Relaxed structures: I4122 CdAs2(110) on C2/c Ta2O5(100)

2 cells of CdAs2(110) on 2 of Ta2O5(100), with [001] along [010]; the film is strained by +2.9% and −2.5% in the plane and −0.6% along its normal. The learned potential PET-MAD placed the film on the substrate, for up to three pairs of terminations. DFT then relaxed up to 6 Å on each side of the interface, with the rest of the substrate held and the rest of the film rigid, and the same atoms of each slab alone.

The interface (32 As, 16 Cd, 60 O and 24 Ta atoms), relaxed in r2SCAN+rVV10:
132
Lattice="4.8378 0 0 0 11.0218 0 0 0 56" pbc="T T F"
O 4.69 2.388 7.489
O 0.137 5.141 7.49
O 4.69 7.898 7.489
O 0.137 10.652 7.49
Ta 3.755 0.892 8.296
O 2.269 2.119 8.303
Ta 1.074 3.646 8.297
O 2.556 4.876 8.302
Ta 3.755 6.403 8.296
O 2.269 7.63 8.303
Ta 1.074 9.157 8.297
O 2.556 10.387 8.302
O 4.342 0.986 10.091
O 0.492 3.737 10.094
O 4.342 6.497 10.091
O 0.492 9.248 10.094
O 2.139 0.108 11.431
O 2.699 2.864 11.43
O 2.139 5.619 11.431
O 2.699 8.375 11.43
Ta 3.644 1.339 11.825
Ta 1.195 4.095 11.825
Ta 3.644 6.85 11.825
Ta 1.195 9.606 11.825
O 0.348 2.291 12.639
O 4.49 5.046 12.639
O 0.348 7.802 12.639
O 4.49 10.557 12.639
O 2.767 1.221 13.744
O 2.071 3.976 13.744
O 2.767 6.731 13.744
O 2.071 9.487 13.744
Ta 1.231 2.188 14.561
Ta 3.607 4.943 14.561
Ta 1.231 7.699 14.561
Ta 3.607 10.454 14.561
O 0.273 0.659 14.946
O 4.565 3.414 14.946
O 0.273 6.17 14.946
O 4.565 8.925 14.946
O 1.959 2.548 16.291
O 2.879 5.304 16.291
O 1.959 8.059 16.291
O 2.879 10.815 16.291
O 4.565 1.682 17.637
O 0.273 4.437 17.637
O 4.565 7.193 17.637
O 0.273 9.948 17.637
Ta 3.607 0.153 18.022
Ta 1.231 2.908 18.022
Ta 3.607 5.664 18.022
Ta 1.231 8.419 18.022
O 2.071 1.12 18.839
O 2.767 3.876 18.839
O 2.071 6.631 18.839
O 2.767 9.387 18.839
O 0.348 8.325 19.95
O 4.488 0.06 19.956
O 0.35 2.817 19.959
O 4.487 5.568 19.953
Ta 1.2 6.522 20.734
Ta 3.637 9.28 20.739
Ta 1.194 1.017 20.755
Ta 3.644 3.771 20.757
O 2.701 2.245 21.155
O 2.139 4.998 21.157
O 2.694 7.754 21.155
O 2.138 10.511 21.155
O 0.501 1.367 22.51
O 4.344 4.128 22.519
O 0.477 6.871 22.479
O 4.333 9.62 22.494
O 2.589 0.267 24.232
O 2.262 3.01 24.194
Ta 1.086 6.99 24.242
Ta 1.082 1.468 24.294
Ta 3.743 4.195 24.294
O 2.516 5.744 24.252
O 2.173 8.548 24.269
Ta 3.734 9.759 24.261
O 0.186 10.923 25.016
O 4.685 2.717 25.08
O 4.552 8.157 25.064
O 0.073 5.529 25.16
Cd 3.87 6.856 26.872
As 3.13 2.449 28.038
As 4.487 0.441 28.105
As 1.936 5.907 28.283
As 0.871 8.096 28.297
Cd 0.082 4.027 29.199
Cd 2.703 9.891 29.278
As 2.03 2.525 30.244
As 0.752 0.429 30.3
As 3.267 5.892 30.357
As 4.432 8.049 30.388
Cd 3.81 1.495 32.026
Cd 1.424 6.957 32.051
As 2.021 0.424 33.783
As 0.797 2.52 33.782
As 4.44 5.935 33.783
As 3.216 8.031 33.782
Cd 2.621 4.225 34.864
Cd 0.202 9.736 34.864
As 3.217 0.432 35.915
As 4.449 2.517 35.919
As 0.798 5.943 35.915
As 2.03 8.028 35.919
Cd 1.41 1.466 37.664
Cd 3.829 6.977 37.664
As 4.44 0.424 39.404
As 3.216 2.52 39.402
As 2.021 5.935 39.404
As 0.797 8.031 39.402
Cd 0.202 4.225 40.485
Cd 2.621 9.736 40.485
As 0.798 0.432 41.535
As 2.03 2.517 41.54
As 3.217 5.943 41.535
As 4.449 8.028 41.54
Cd 3.829 1.466 43.284
Cd 1.41 6.977 43.284
As 2.008 0.401 44.987
As 0.809 2.521 44.999
As 4.471 5.931 45.049
As 3.194 8.006 45.047
Cd 2.523 4.387 46.032
Cd 0.304 9.548 46.027
As 3.326 0.354 47.05
As 4.345 2.57 47.074
As 0.767 5.962 47.212
As 2.061 7.98 47.211
Cd 1.383 1.373 48.463

The strained slab of I4122 CdAs2(110) alone (32 As and 16 Cd atoms), relaxed in r2SCAN+rVV10:
48
Lattice="4.8378 0 0 0 11.0218 0 0 0 35.84" pbc="T T F"
Cd 3.826 6.979 7.37
As 4.514 0.476 8.339
As 3.136 2.47 8.338
As 1.868 5.838 8.54
As 0.945 8.126 8.537
Cd 0.049 3.962 9.594
Cd 2.762 10.005 9.591
As 0.756 0.431 10.553
As 2.057 2.513 10.552
As 3.232 5.903 10.601
As 4.42 8.068 10.6
Cd 3.826 1.473 12.313
Cd 1.406 6.986 12.311
As 2.019 0.428 14.043
As 0.795 2.525 14.042
As 4.438 5.939 14.043
As 3.214 8.036 14.042
Cd 2.619 4.23 15.124
Cd 0.2 9.741 15.124
As 3.215 0.437 16.175
As 4.447 2.521 16.179
As 0.796 5.947 16.175
As 2.028 8.032 16.179
Cd 1.408 1.471 17.924
Cd 3.827 6.982 17.924
As 4.438 0.428 19.664
As 3.214 2.525 19.663
As 2.019 5.939 19.664
As 0.795 8.036 19.663
Cd 0.2 4.23 20.745
Cd 2.619 9.741 20.745
As 0.796 0.437 21.796
As 2.028 2.521 21.8
As 3.215 5.947 21.796
As 4.447 8.032 21.8
Cd 3.827 1.471 23.544
Cd 1.408 6.982 23.544
As 2.006 0.406 25.247
As 0.806 2.526 25.259
As 4.468 5.936 25.31
As 3.192 8.011 25.308
Cd 2.521 4.391 26.292
Cd 0.302 9.552 26.287
As 3.324 0.359 27.311
As 4.343 2.574 27.334
As 0.765 5.966 27.472
As 2.059 7.985 27.471
Cd 1.381 1.378 28.723
